Relaxed crystal structures

Ag3GaSiO5 (P-3m1), relaxed in r2SCAN:
{"group": "P-3m1", "cell": {"a": 5.685, "c": 12.707}, "sites": [["Ag", "6i", 0.169, 0.831, 0.0972], ["Ga", "2d", "1/3", "2/3", 0.6305], ["Si", "2c", 0, 0, 0.3349], ["O", "2c", 0, 0, 0.2059], ["O", "2d", "1/3", "2/3", 0.9909], ["O", "6i", 0.1557, 0.8443, 0.6245]]}

Ag3GaSiO5 (Pna21), relaxed in r2SCAN:
{"group": "Pna2_1", "cell": {"a": 5.924, "b": 17.455, "c": 5.236}, "sites": [["Ag", "4a", 0.2352, 1.0099, 0], ["Ag", "4a", 0.6645, 0.9144, 0.9725], ["Ag", "4a", 0.7698, 0.8076, 0.5233], ["Ga", "4a", 0.1505, 0.7979, 0.0057], ["Si", "4a", 0.2698, 0.8937, 0.4938], ["O", "4a", 0.8459, 0.7825, 0.948], ["O", "4a", 0.2572, 0.8771, 0.8045], ["O", "4a", 0.1454, 0.8205, 0.3509], ["O", "4a", 0.5267, 0.8948, 0.3874], ["O", "4a", 0.1453, 0.9735, 0.4286]]}

Ag3GaSiO5 (P4/n), relaxed in r2SCAN:
{"group": "P4/n", "origin": 1, "cell": {"a": 15.052, "c": 4.693}, "sites": [["Ag", "2a", 0, 0, 0], ["Ag", "2c", 0, 0.5, 0.0852], ["Ag", "4e", 0.25, 0.25, 0.5], ["Ag", "8g", 0.118, 0.2231, 0.9198], ["Ag", "8g", 0.0745, 0.3648, 0.5008], ["Ga", "8g", 0.1497, 0.0432, 0.494], ["Si", "8g", 0.2813, 0.0782, -0.0061], ["O", "8g", 0.0595, 0.106, 0.6692], ["O", "8g", 0.2032, 0.1112, 0.2179], ["O", "8g", 0.2323, 0.0126, 0.7614], ["O", "8g", 0.3199, 0.1659, 0.8279], ["O", "8g", 0.3594, 0.0246, 0.1528]]}

Ag3GaSiO5 (P21/c), relaxed in r2SCAN:
{"group": "P2_1/c", "cell": {"a": 4.659, "b": 5.269, "c": 22.376, "beta": 92.4}, "sites": [["Ag", "2c", 0, 0, 0.5], ["Ag", "2b", 0.5, 0, 0], ["Ag", "4e", 0.5132, 0.5668, 0.3066], ["Ag", "4e", -0.0073, 0.5636, 0.4149], ["Ga", "4e", 0.0061, 0.059, 0.2957], ["Si", "4e", 0.5158, 0.0703, 0.3885], ["O", "4e", 0.1637, 0.3099, 0.2507], ["O", "4e", 0.7398, 0.2075, 0.3432], ["O", "4e", 0.2807, 0.9099, 0.3461], ["O", "4e", 0.3462, 0.2891, 0.4231], ["O", "4e", 0.6903, 0.8736, 0.4321]]}

Ag3GaSiO5 (C2/c), relaxed in r2SCAN:
{"group": "C2/c", "cell": {"a": 22.787, "b": 4.398, "c": 11.696, "beta": 109.47}, "sites": [["Ag", "4e", 0, 0.2399, 0.25], ["Ag", "4c", 0.25, 0.25, 0], ["Ag", "8f", 0.0587, 0.3112, -0.0292], ["Ag", "8f", 0.1476, 0.7701, -0.0198], ["Ga", "8f", 0.2012, 0.1895, 0.2423], ["Si", "8f", 0.1067, 0.6889, 0.2321], ["O", "8f", 0.0833, 0.8839, 0.3258], ["O", "8f", 0.0517, 0.5059, 0.1331], ["O", "8f", 0.1623, 0.4541, 0.3155], ["O", "8f", 0.1405, 0.9183, 0.1595], ["O", "8f", 0.2638, -0.0547, 0.3434]]}

Ag3GaSiO5 (P3), relaxed in r2SCAN:
{"group": "P3", "cell": {"a": 5.697, "c": 6.938}, "sites": [["Ag", "3d", 0.5013, 0.5014, 0.487], ["Ga", "1b", "1/3", "2/3", 0.9386], ["Si", "1c", "2/3", "1/3", 0.0574], ["O", "1c", "2/3", "1/3", 0.302], ["O", "1b", "1/3", "2/3", 0.6678], ["O", "3d", 0.5435, 0.5226, -0.0016]]}

Ag3GaSiO5 (P-1), relaxed in r2SCAN:
{"group": "P-1", "cell": {"a": 9.068, "b": 5.284, "c": 17.127, "alpha": 91.24, "beta": 89.38, "gamma": 90.11}, "sites": [["O", "1a", 0, 0, 0], ["O", "1c", 0, 0.5, 0], ["Si", "2i", 0.1071, 0.2503, 0.0003], ["O", "2i", 0.2151, 0.2602, 0.0744], ["O", "2i", 0.7829, 0.7516, 0.0737], ["Si", "2i", 0.2408, 0.2378, 0.1704], ["Si", "2i", 0.7715, 0.7493, 0.1711], ["O", "2i", 0.2715, 0.5241, 0.202], ["O", "2i", 0.0949, 0.1078, 0.2043], ["O", "2i", 0.3888, 0.0731, 0.1856], ["O", "2i", 0.7586, 0.0414, 0.1993], ["O", "2i", 0.618, 0.6009, 0.1919], ["O", "2i", 0.912, 0.5973, 0.2013], ["Ag", "2i", 0.5928, 0.2309, 0.1229], ["Ag", "2i", 0.4317, 0.7166, 0.1113], ["Ag", "2i", 0.1062, 0.7449, 0.1319], ["Ag", "2i", 0.2589, 0.5733, 0.3228], ["Ag", "2i", 0.085, 0.0754, 0.3233], ["Ag", "2i", 0.4213, 0.0678, 0.314], ["Ag", "2i", 0.7528, 0.0804, 0.3198], ["Ag", "2i", 0.5886, 0.5758, 0.3164], ["Ag", "2i", 0.9228, 0.5736, 0.321], ["O", "2i", 0.252, 0.5805, 0.4441], ["O", "2i", 0.0854, 0.0785, 0.4441], ["O", "2i", 0.4182, 0.0797, 0.4409], ["O", "2i", 0.7501, 0.0804, 0.4419], ["O", "2i", 0.5832, 0.5802, 0.4411], ["O", "2i", 0.9185, 0.5784, 0.4427], ["Ga", "2i", 0.2516, 0.2495, 0.5009], ["Ga", "2i", 0.582, 0.2491, 0.4993], ["Ga", "2i", 0.9164, 0.2505, 0.4995]]}

Ag3GaSiO5 (P2/c), relaxed in r2SCAN:
{"group": "P2/n", "cell": {"a": 14.97, "b": 4.707, "c": 15.16, "beta": 90.47}, "sites": [["Ag", "2e", 0.75, -0.0095, 0.75], ["Ag", "2f", 0.25, 0.0882, 0.75], ["Ag", "2c", 0, 0.5, 0], ["Ag", "2b", 0, 0.5, 0.5], ["Ag", "4g", 0.9795, 0.9192, 0.8663], ["Ag", "4g", 0.8721, 0.0756, 0.5299], ["Ag", "4g", 0.1181, 0.4987, 0.8313], ["Ag", "4g", 0.8295, 0.484, 0.3874], ["Ga", "4g", 0.7915, 0.4803, 0.8939], ["Si", "4g", 0.8243, 0.9827, 0.0218], ["Si", "4g", 0.8956, 0.4991, 0.7113], ["Ga", "4g", 0.0296, 0.0018, 0.675], ["O", "4g", 0.8596, 0.1993, 0.9427], ["O", "4g", 0.7593, 0.7523, 0.971], ["O", "4g", 0.9119, 0.8153, 0.0618], ["O", "4g", 0.7694, 0.146, 0.096], ["O", "4g", 0.8536, 0.6457, 0.8013], ["O", "4g", 0.6862, 0.3392, 0.8441], ["O", "4g", 0.9364, 0.7467, 0.6501], ["O", "4g", 0.9667, 0.2639, 0.7438], ["O", "4g", 0.0688, 0.1917, 0.5779], ["O", "4g", 0.1179, 0.8398, 0.7383]]}

Ag3GaSiO5 (C2221), relaxed in r2SCAN:
{"group": "C222_1", "cell": {"a": 4.701, "b": 22.098, "c": 5.22}, "sites": [["Ag", "4b", 0, 0.0559, 0.25], ["Ag", "4b", 0, 0.2552, 0.25], ["Ag", "4b", 0, 0.6676, 0.25], ["Ga", "4b", 0, 0.4532, 0.25], ["Si", "4b", 0, 0.8596, 0.25], ["O", "4a", 0.3374, 0, 0], ["O", "8c", 0.1683, 0.1806, 0.9598], ["O", "8c", 0.2299, 0.096, 0.6014]]}

Ag3GaSiO5 (P-4), relaxed in r2SCAN:
{"group": "P-4", "cell": {"a": 10.809, "c": 4.593}, "sites": [["Ag", "1a", 0, 0, 0], ["Ag", "1c", 0.5, 0.5, 0], ["Ag", "2g", 0.5, 0, 0.4332], ["Ag", "4h", 0.3482, 0.0989, 0.9653], ["Ag", "4h", 0.4495, 0.3123, 0.478], ["Ga", "4h", 0.1857, 0.8906, 0.4997], ["Si", "4h", 0.3551, 0.7998, -0.0099], ["O", "4h", 0.1651, 0.0428, 0.6734], ["O", "4h", 0.3091, 0.9072, 0.223], ["O", "4h", 0.2378, 0.7738, 0.7671], ["O", "4h", 0.4688, 0.8509, 0.7984], ["O", "4h", 0.388, 0.6748, 0.1685]]}

Ag3GaSiO5 (Cc), relaxed in r2SCAN:
{"group": "Cc", "cell": {"a": 5.314, "b": 18.234, "c": 5.65, "beta": 100.63}, "sites": [["Ag", "4a", 0.51, 0.0513, 0.49], ["Ag", "4a", 1.0421, 0.1631, 0.5183], ["Ag", "4a", 0.5017, 0.2494, 0.4494], ["Ga", "4a", 0.0189, 0.0478, 0.0028], ["Si", "4a", 0.5291, 0.1435, -0.0054], ["O", "4a", 0.0806, 0.033, 0.3288], ["O", "4a", 0.2184, 0.1247, 0.9276], ["O", "4a", 0.6801, 0.0736, 0.8919], ["O", "4a", 0.6318, 0.1473, 0.2813], ["O", "4a", 0.5746, 0.2186, 0.8583]]}

Ag3GaSiO5 (P-1), relaxed in r2SCAN:
{"group": "P-1", "cell": {"a": 6.664, "b": 8.975, "c": 9.519, "alpha": 107.47, "beta": 98.85, "gamma": 92.11}, "sites": [["Ag", "2i", 0.0082, 0.2558, 0.0141], ["Ag", "2i", 0.0837, 0.3673, 0.353], ["Ag", "2i", 0.2029, 0.8962, 0.8166], ["Ag", "2i", 0.2775, 0.527, 0.1873], ["Ag", "2i", 0.3198, 0.6663, 0.5539], ["Ag", "2i", 0.489, 0.7345, 0.9651], ["Ga", "2i", 0.0909, 0.891, 0.376], ["Ga", "2i", 0.4225, 0.1382, 0.648], ["Si", "2i", 0.2022, 0.433, 0.7825], ["Si", "2i", 0.3039, 0.0821, 0.2096], ["O", "2i", -0.0015, 0.6839, 0.2311], ["O", "2i", 0.101, 0.9796, 0.2208], ["O", "2i", 0.1596, 0.0838, 0.5527], ["O", "2i", 0.1728, 0.5021, 0.6407], ["O", "2i", 0.2314, 0.5737, 0.943], ["O", "2i", 0.2685, 0.1066, 0.0437], ["O", "2i", 0.3413, 0.2496, 0.34], ["O", "2i", 0.3533, 0.8345, 0.4327], ["O", "2i", 0.4069, 0.3373, 0.7822], ["O", "2i", 0.4972, 0.0189, 0.7753]]}

Ag3GaSiO5 (P1), relaxed in r2SCAN:
{"group": "P1", "cell": {"a": 4.806, "b": 5.364, "c": 6.658, "alpha": 93.63, "beta": 79.34, "gamma": 61.21}, "sites": [["Ag", "1a", 0.791, 0.54, 0.6885], ["Ag", "1a", 1.0818, 0.9092, 0.6419], ["Ag", "1a", 0.404, 0.2261, -0.1583], ["Ga", "1a", 0.3163, 0.8188, 0.1491], ["Si", "1a", 0.5577, 0.2272, 0.3196], ["O", "1a", 0.3149, 0.7212, -0.1169], ["O", "1a", 0.921, 0.9907, 0.347], ["O", "1a", 0.296, 0.3038, 0.5381], ["O", "1a", 0.4699, 1.0768, 0.1373], ["O", "1a", 0.5763, 0.5042, 0.2522]]}
